Relaxed structures: amorphous Si74Y17Al9 oxynitride with 69% N

A learned potential made each cell by melting and quenching, and DFT then relaxed it at 0 K.

A cell of the glass, with its volume free (Al4N39O18Si30Y7), relaxed in r2SCAN+rVV10:
98
Lattice="10.4737 0 0 0 10.4737 0 0 0 10.4737" pbc="T T T"
N 7.893 0.243 0.103
O 0.283 3.161 0.364
O 7.108 3.074 0.502
Si 1.455 2.058 0.704
Al 2.002 6.208 0.739
N 0.727 0.487 0.812
N 5.629 8.163 0.846
O 3.714 10.049 0.771
Si 3.89 8.418 1.005
N 8.242 7.261 1.318
Si 3.703 3.914 1.369
Y 8.367 4.962 1.401
Si 9.834 7.831 1.367
Si 7.688 0.167 1.73
N 0.377 6.503 1.67
N 2.598 2.609 1.847
N 3.193 5.41 1.933
Si 6.477 2.652 1.971
Si 6.825 7.819 2.019
N 6.303 0.994 2.291
O 5.065 3.466 2.254
Si 0.114 0.179 2.376
O 9.036 0.835 2.45
N 3.085 8.269 2.507
O 10.216 9.026 2.568
O 10.042 4.183 2.727
N 7.397 9.285 2.827
O 7.519 3.388 2.962
O 6.104 6.762 3.087
Si 10.434 5.707 3.242
Al 2.843 6.611 3.358
N 0.871 1.171 3.473
Si 2.4 1.944 3.486
Si 6.169 10.274 3.6
Si 3.47 9.448 3.724
N 3.674 0.761 3.914
Y 9.357 2.498 3.963
N 9.011 6.235 4.048
N 1.374 5.804 4.142
N 5.088 9.033 4.078
Y 4.707 4.291 4.318
Si 5.643 7.455 4.568
N 2.539 3.177 4.678
Y 8.921 8.488 4.709
N 4.118 6.558 4.923
O 2.415 8.967 4.863
N 6.395 0.603 5.056
Si 1.471 4.445 5.153
Si 4.686 1.099 5.396
N 6.557 4.779 5.378
Si 7.867 5.873 5.356
N 7.061 7.45 5.509
N 0.1 3.491 5.598
N 9.069 0.156 5.796
N 5.054 2.677 5.844
Si 7.626 0.887 6.195
Si 6.42 3.486 6.445
Si 3.263 6.548 6.423
Si 2.579 9.513 6.414
N 7.974 2.609 6.461
N 3.969 0.08 6.593
N 2.103 5.254 6.57
N 1.198 10.395 6.719
Y 1.551 2.045 6.797
Si 9.367 3.759 6.781
N 8.765 5.324 6.754
O 9.725 8.318 6.902
Si 10.083 9.925 7.005
N 2.791 7.994 7.217
O 6.898 0.486 7.65
O 3.171 3.3 7.911
Al 5.24 10.303 7.955
O 6.199 3.672 8.115
Si 2.652 4.848 8.113
N 3.975 5.962 8.096
N 10.121 3.136 8.202
Y 8.696 6.713 8.405
Si 3.608 7.647 8.704
N 4.998 8.627 8.723
N 9.805 10.466 8.665
Y 7.765 2.059 9.104
Al 5.428 4.991 9.072
O 7.589 8.582 9.074
N 4.655 1.084 9.175
Si 3.828 2.57 9.275
O 2.107 9.791 9.256
O 1.557 4.993 9.403
N 6.629 6.24 9.449
Si 0.08 4.073 9.51
Si 6.182 7.839 9.697
Si 8.701 9.588 9.684
N 2.374 1.807 9.785
Si 0.595 9.99 9.85
Si 3.276 0.324 9.901
O 9.418 5.158 9.871
N 4.26 3.925 10.197
N 3.021 7.453 10.302
N 10.065 8.642 10.326

A cell of the glass, with its volume free (Al3N40O17Si31Y7), relaxed in r2SCAN+rVV10:
98
Lattice="10.5353 0 0 0 10.5353 0 0 0 10.5353" pbc="T T T"
Y 8.492 6.489 0.026
Si 4.277 2.924 0.093
N 5.219 9.824 0.102
N 7.216 8.31 0.239
N 3.123 4.19 0.316
Si 3.41 5.944 0.271
Si 4.078 0.432 0.508
N 0.17 6.955 0.478
N 0.613 0.691 1.14
Si 6.373 9.364 1.354
N 4.486 1.866 1.512
Si 1.634 9.804 1.549
N 0.704 3.639 1.557
Y 9.212 9.701 1.584
N 7.417 3.308 1.665
N 2.471 6.092 1.745
N 7.352 0.056 1.897
Si 2.277 4.361 1.877
N 3.246 10.148 1.871
Si 1.013 6.988 1.969
Al 9.218 3.819 2.092
Si 0.563 2.023 2.259
N 8.46 5.595 2.276
Al 6.764 4.854 2.565
N 0.92 8.624 2.575
N 5.571 8.777 2.717
N 5.206 5.908 2.774
Si 3.472 1.924 2.971
Y 6.703 1.681 3.074
N 3.295 3.67 3.104
O 1.876 1.615 3.151
N 9.693 2.381 3.183
O 0.358 6.125 3.195
Si 4.157 9.587 3.249
Si 9.302 6.288 3.585
Si 4.548 4.654 3.722
Si 5.353 7.372 3.712
N 9.829 10.358 3.824
O 5.962 3.773 3.861
N 4.294 0.799 4.083
N 9.134 7.903 4.094
Si 0.138 8.949 4.143
N 3.764 8.192 4.203
Si 9.603 1.301 4.536
O 9.125 5.104 4.739
N 6.602 6.96 4.846
O 7.915 1.51 5.023
O 4.175 5.097 5.218
Si 7.859 8.005 5.419
N 1.26 8.98 5.41
O 0.959 3.819 5.522
Si 2.869 8.515 5.668
Si 4.075 0.765 5.849
O 6.873 9.316 5.844
N 0.013 1.44 5.918
Si 10.138 4.691 5.919
Y 6.174 5.255 6.349
Si 1.226 2.412 6.449
N 3.991 9.698 6.372
Si 7.148 1.752 6.472
O 0.41 6.009 6.457
O 5.697 0.811 6.59
N 2.937 1.814 6.578
O 6.56 3.19 6.644
Y 2.631 5.053 6.696
O 3.017 7.256 6.712
N 8.841 7.852 6.777
O 9.123 4.012 7.003
Si 5.66 9.48 6.952
Y 10.389 9.941 7.098
O 8.25 1.222 7.55
Si 10.084 7.042 7.549
N 1.575 3.247 8.049
N 4.475 5.328 7.962
Al 3.907 7.112 8.248
N 5.328 8.267 8.185
N 0.554 8.146 8.278
Si 2.481 1.745 8.39
N 1.25 0.629 8.524
Si 8.592 4.659 8.453
O 6.939 9.968 8.514
N 7.116 5.492 8.56
N 9.769 5.841 8.726
Si 8.068 0.539 9.038
Si 5.594 5.108 9.203
Si 6.15 8.902 9.527
N 2.585 6.77 9.563
N 3.579 1.57 9.744
N 9.422 10.375 9.669
Y 0.671 4.402 9.803
Si 1.168 7.764 9.771
Si 0.531 0.111 9.934
N 8.776 3.776 9.922
O 7.244 1.52 10
N 5.725 3.618 10.05
O 5.007 6.178 10.411
Si 7.325 3.05 10.529
N 1.481 9.285 10.49

A cell of the glass, with its volume free (Al4N39O18Si30Y7), relaxed in r2SCAN+rVV10:
98
Lattice="10.4293 0 0 0 10.4293 0 0 0 10.4293" pbc="T T T"
O 4.855 10.178 0.141
Y 3.217 4.817 0.338
O 7.22 8.736 0.424
N 0.964 7.467 0.601
N 8.14 0.882 0.82
O 9.754 3.164 0.856
Si 10.29 6.109 0.877
Y 6.711 6.525 0.941
N 5.324 2.086 1.242
Al 6.526 3.39 1.411
O 3.129 8.761 1.354
Si 7.828 9.791 1.588
Si 5.239 0.424 1.652
Si 9.025 1.963 1.73
N 8.836 6.54 1.695
N 2.712 3.189 1.76
N 0.825 5.004 1.795
Al 0.948 3.146 1.93
O 5.486 4.707 2.103
Si 1.815 8.009 2.1
Si 3.957 2.357 2.43
N 3.858 0.662 2.528
N 10.423 1.53 2.527
N 9.186 9.263 2.541
O 7.88 2.929 2.593
N 6.409 10.03 2.558
N 2.796 6.672 2.766
Si 9.29 7.518 3.036
N 6.386 7.39 3.119
N 1.564 9.501 3.071
Si 0.065 10.336 3.109
Si 1.387 5.727 3.262
N 0.501 7.242 3.349
Si 3.043 10.183 3.624
Si 5.185 4.584 3.819
Si 5.938 8.914 3.83
N 4.533 3.002 3.994
Si 7.26 6.361 4.083
N 4.174 8.869 4.114
Si 3.617 7.182 4.174
Si 7.989 3.376 4.263
N 6.889 4.704 4.317
O 9.434 4.073 4.446
N 1.56 4.766 4.637
N 2.597 1.115 4.664
N 4.527 5.851 4.675
N 8.673 7.007 4.657
N 10.328 0.087 4.815
N 7.91 1.945 5.138
O 6.532 9.202 5.317
Si 3.871 2.106 5.404
Si 0.268 4.162 5.508
O 2.599 7.422 5.517
Si 9.378 1.306 5.573
Y 0.512 8.128 5.604
Si 1.32 0.768 5.678
O 4.869 0.914 5.901
N 0.3 2.416 6.078
Y 3.12 5.341 6.438
Y 6.762 0.494 6.697
N 3.318 3.082 6.681
N 1.753 9.968 6.748
Y 3.985 9.098 6.822
N 10.329 5.138 6.878
Y 8.278 6.267 7.036
N 9.446 0.665 7.154
O 9.336 8.298 7.156
O 4.457 6.879 7.456
O 7.202 4.483 7.556
Si 10.298 2.018 7.848
Si 9.47 9.642 8.072
O 3.593 0.617 8.324
Si 2.647 2.945 8.263
O 1.044 7.035 8.329
O 5.64 9.336 8.256
Si 1.975 0.037 8.438
Si 0.646 5.422 8.387
N 1.39 1.739 8.522
N 2.078 4.567 8.642
N 7.965 9.995 8.746
N 6.292 2.057 8.767
N 9.115 2.664 8.838
Si 6.488 3.8 8.822
Si 5.302 6.57 8.792
N 6.963 7.081 8.831
O 5.21 4.9 9.136
Si 6.9 8.764 9.147
N 0.386 9.65 9.095
N 2.742 8.942 9.158
Al 7.886 1.304 9.434
Al 4.693 1.398 9.483
Si 1.216 8.21 9.491
O 3.664 2.837 9.56
N 9.924 5.361 9.722
Si 9.045 3.917 9.959
N 4.642 7.172 10.26
N 7.379 4.115 10.372
Si 3.892 8.694 10.382

A cell of the glass, with its volume free (Al4N39O18Si30Y7), relaxed in r2SCAN+rVV10:
98
Lattice="10.621 0 0 0 10.621 0 0 0 10.621" pbc="T T T"
N 3.72 9.17 0.005
N 5.797 3.589 0.096
N 1.255 4.466 0.101
Si 2.254 5.886 0.095
Si 2.183 8.472 0.069
N 3.828 5.292 0.233
O 7.873 1.698 0.297
N 9.203 6.537 0.323
N 1.031 9.706 0.344
O 5.589 0.634 0.386
Si 7.523 3.267 0.414
Si 2.259 3.024 0.46
Si 10.375 3.614 0.536
N 0.749 2.09 0.746
Si 7.183 0.363 0.887
O 2.194 7.17 1.309
Al 4.612 4.318 1.639
N 3.167 3.25 1.856
Si 9.622 6.791 1.913
O 7.445 3.708 2.004
Si 0.472 9.602 1.986
O 10.067 8.329 2.137
N 9.934 3.406 2.238
Y 4.561 10.108 2.16
O 0.309 5.925 2.449
N 7.126 0.28 2.537
Si 0.216 1.876 2.474
O 4.286 7.828 2.722
N 10.442 0.296 2.779
Si 2.686 7.697 2.84
N 1.994 9.241 2.863
N 8.499 6.053 3.024
Si 8.632 4.296 3.06
O 4.408 1.429 3.281
Si 3.176 2.46 3.324
O 5.193 4.615 3.288
N 1.5 2.047 3.736
Y 6.588 2.183 3.943
N 2.203 6.583 4.025
O 5.586 9.695 4.027
Si 7.247 10.031 4.049
Si 0.613 6.017 4.051
N 7.898 8.513 4.205
Y 5.77 7.559 4.331
Si 8.555 7.031 4.524
N 8.204 3.696 4.559
N 3.269 3.493 4.727
O 10.193 7.034 4.837
Y 1.366 10.228 4.78
Si 4.597 4.57 4.859
Si 1.591 3.258 4.97
N 0.549 4.583 4.966
N 7.548 0.632 5.269
N 4.442 6.091 5.561
N 7.465 6.262 5.624
Si 2.871 6.717 5.611
O 3.361 0.274 5.734
N 5.809 3.749 5.781
Si 7.44 4.562 5.788
N 2.762 8.383 6.024
N 10.351 0.413 6.212
O 5.421 8.71 6.316
Si 3.993 9.488 6.374
Si 8.607 0.75 6.566
N 1.349 2.942 6.681
Si 0.771 4.76 6.721
N 1.889 6.023 6.87
Si 0.167 1.797 7.226
N 9.163 2.274 7.408
Si 5.838 3.553 7.528
Y 3.215 1.606 7.579
N 7.433 4.273 7.574
Y 6.078 6.923 7.563
N 10.152 4.833 7.819
Al 2.208 7.661 7.814
N 0.582 8.605 7.801
Si 10.461 10.047 7.754
N 8.667 10.226 7.914
O 3.825 10.076 7.99
N 5.285 2.143 8.195
Si 8.923 3.755 8.261
O 4.976 4.831 8.285
O 4.045 7.63 8.388
N 0.813 0.782 8.46
Y 10.27 6.869 8.787
N 8.134 7.715 8.777
O 6.06 9.249 8.886
Si 7.709 9.346 9.012
Si 4.463 9.034 9.147
N 1.799 7.129 9.636
Si 5.202 5.071 9.912
N 3.021 1.915 10
Al 4.939 1.967 10
N 8.941 3.782 10.094
N 6.29 6.297 10.064
Al 1.406 0.734 10.187
Si 7.791 6.843 10.175
O 7.839 9.767 10.615

A cell of the glass, with its volume free (Al3N40O17Si31Y7), relaxed in r2SCAN+rVV10:
98
Lattice="10.4562 0 0 0 10.4562 0 0 0 10.4562" pbc="T T T"
N 8.792 2.084 0.192
N 2.303 5.013 0.218
N 6.097 2.104 0.328
O 6.09 7.863 0.517
N 4.833 5.77 0.6
Si 1.578 6.673 0.575
N 4.261 10.229 0.588
N 2.476 8.034 0.771
Si 0.763 4.371 0.915
O 3.924 3.227 1.202
Si 7.16 8.86 1.212
Si 3.663 4.803 1.333
N 7.759 4.75 1.411
N 8.551 7.815 1.601
O 0.863 3.025 1.7
N 0.55 5.872 1.79
N 10.224 9.808 1.801
Al 5.36 2.623 1.998
Y 9.939 1.487 2.152
Si 7.987 6.256 2.157
Si 4.697 10.273 2.244
N 6.383 9.61 2.528
Y 4.615 7.263 2.572
O 4.832 1.275 2.826
N 3.304 5.467 2.792
Si 9.494 8.746 2.863
Si 7.737 4.019 2.998
O 6.71 6.792 3.048
N 6.035 3.818 3.323
N 3.869 9.26 3.294
Si 0.045 5.986 3.448
N 8.779 5.538 3.61
N 8.287 2.497 3.737
O 10.446 7.623 3.723
N 8.527 9.194 4.241
Si 6.835 9.589 4.247
N 0.402 1.615 4.323
Si 2.875 5.534 4.39
N 1.14 5.28 4.623
Si 3.075 8.794 4.647
O 1.574 9.583 4.635
N 3.163 1.461 4.846
Al 7.233 6.789 4.808
Si 5.544 4.304 4.895
N 3.269 7.13 4.915
Si 1.636 0.774 5.032
Si 9.551 2.357 4.984
N 6.103 0.572 5.112
O 6.251 8.318 5.146
Si 7.171 1.932 5.201
O 5.734 5.882 5.199
N 3.831 4.266 5.259
Si 4.458 0.675 5.805
N 9.536 3.848 5.845
Si 3.293 2.811 5.934
N 6.759 3.502 5.914
N 8.595 1.313 5.97
Y 10.162 9.005 5.968
Si 0.549 4.613 6.086
N 3.774 9.535 6.228
O 1.699 3.338 6.474
N 7.939 6.213 6.496
Si 8.097 4.44 6.679
Y 4.712 7.334 6.701
N 1.361 0.479 6.772
N 4.214 1.858 7.068
N 1.613 8.189 7.247
N 0.293 5.668 7.406
Si 2.388 9.676 7.365
Si 8.873 0.997 7.615
Al 1.246 2.063 7.756
O 6.862 8.48 7.89
Si 7.411 6.871 7.985
N 9.225 9.754 7.978
O 2.812 5.741 8.142
Si 1.452 6.755 8.057
N 10.01 2.061 8.249
N 7.295 0.969 8.445
N 8.37 4.299 8.419
N 6.005 6.206 8.602
Si 7.617 9.727 8.618
Si 9.8 5.623 8.921
O 2.193 2.918 8.989
O 2.713 10.06 8.968
O 4.461 3.883 9.069
Si 2.951 4.395 9.127
O 8.667 6.902 9.065
O 4.213 8.029 9.204
Si 9.332 3.09 9.399
Y 4.214 1.66 9.517
N 0.63 6.872 9.589
Si 5.231 6.926 9.922
Y 6.48 4.299 9.965
N 10.25 4.369 9.998
Si 7.411 1.226 10.222
Y 9.984 8.888 10.267
Si 3.358 9.078 10.251
N 7.653 9.873 10.372

A cell of the glass, with its volume free (Al4N39O18Si30Y7), relaxed in r2SCAN+rVV10:
98
Lattice="10.4583 0 0 0 10.4583 0 0 0 10.4583" pbc="T T T"
N 5.603 3.291 0.229
O 5.285 6.042 0.228
N 8.944 0.192 0.3
Y 2.38 6.09 0.291
Si 2.529 9.513 0.369
N 0.867 9.421 0.628
Si 8.05 9.293 0.834
Al 9.684 1.908 0.863
N 9.195 7.924 0.91
O 7.543 4.874 1.192
Si 2.173 3.242 1.469
Si 6.093 5.564 1.517
N 3.333 10.038 1.691
Si 5.063 3.007 1.784
Y 5.089 8.668 1.843
N 0.766 2.394 1.916
Si 0.098 8.472 1.88
N 3.532 2.31 1.998
N 8.481 2.506 2.062
O 9.931 4.931 2.062
N 2.357 4.812 2.224
Si 8.555 4.151 2.358
O 6.617 6.848 2.389
Al 7.348 1.233 2.508
N 5.118 4.595 2.519
N 7.39 9.794 2.455
N 1.068 7.293 2.678
Si 3.27 0.807 2.836
O 5.992 2.237 2.912
N 3.788 7.051 2.912
Al 0.794 5.379 3.066
Si 3.709 5.372 3.127
O 9.93 9.417 3.095
O 4.646 0.25 3.678
Si 0.741 2.282 3.687
Si 2.426 7.692 3.733
Si 8.444 9.195 3.746
N 7.97 4.725 3.866
Si 7.322 6.334 3.858
N 1.978 1.113 3.989
O 8.326 7.597 4.078
N 0.957 4.024 4.489
N 2.771 9.129 4.531
N 9.831 1.844 4.585
O 3.621 4.658 4.65
Y 5.83 3.867 4.748
N 6.034 6.1 4.864
Si 4.297 9.809 5.022
O 2.192 6.758 5.094
N 8.261 9.993 5.288
Si 1.977 10.456 5.346
N 5.651 8.893 5.421
Si 9.558 0.663 5.744
Y 9.374 3.824 5.695
Si 2.301 4.17 5.65
Si 5.67 7.224 5.989
N 5.866 2.025 6.096
N 3.521 0.269 6.226
N 0.466 10.108 6.152
N 2.89 2.798 6.342
Si 7.071 9.3 6.358
Si 4.212 1.798 6.698
Si 2.817 6.779 6.676
N 7.165 7.642 6.91
N 8.794 1.765 7.008
N 9.989 6.648 6.964
O 7.772 4.914 7.088
N 2.039 5.291 7.085
N 4.473 6.733 7.064
Si 7.063 1.563 7.207
Al 0.389 8.46 7.199
Si 8.333 6.447 7.405
N 2.198 8.148 7.511
N 6.96 10.368 7.717
N 0.037 3.759 7.782
Si 0.511 5.448 7.927
N 4.252 1.958 8.39
Si 9.757 2.341 8.418
O 4.852 9.193 8.404
Y 2.152 2.49 8.557
O 6.806 2.452 8.573
Si 3.225 8.897 8.639
O 9.978 8.786 8.832
N 0.325 1.128 9.032
Y 5.791 7.169 8.967
N 8.151 6.506 9.132
Si 6.129 9.962 9.177
O 2.616 10.285 9.318
Si 5.417 2.161 9.503
Y 7.552 4.286 9.516
N 0.478 6.204 9.523
Si 9.56 7.199 9.814
Si 10.303 10.162 9.841
O 9.127 2.895 9.864
O 5.746 0.703 10.19
N 3.357 8.086 10.204
N 6.697 8.827 10.316
O 2.287 3.739 10.362
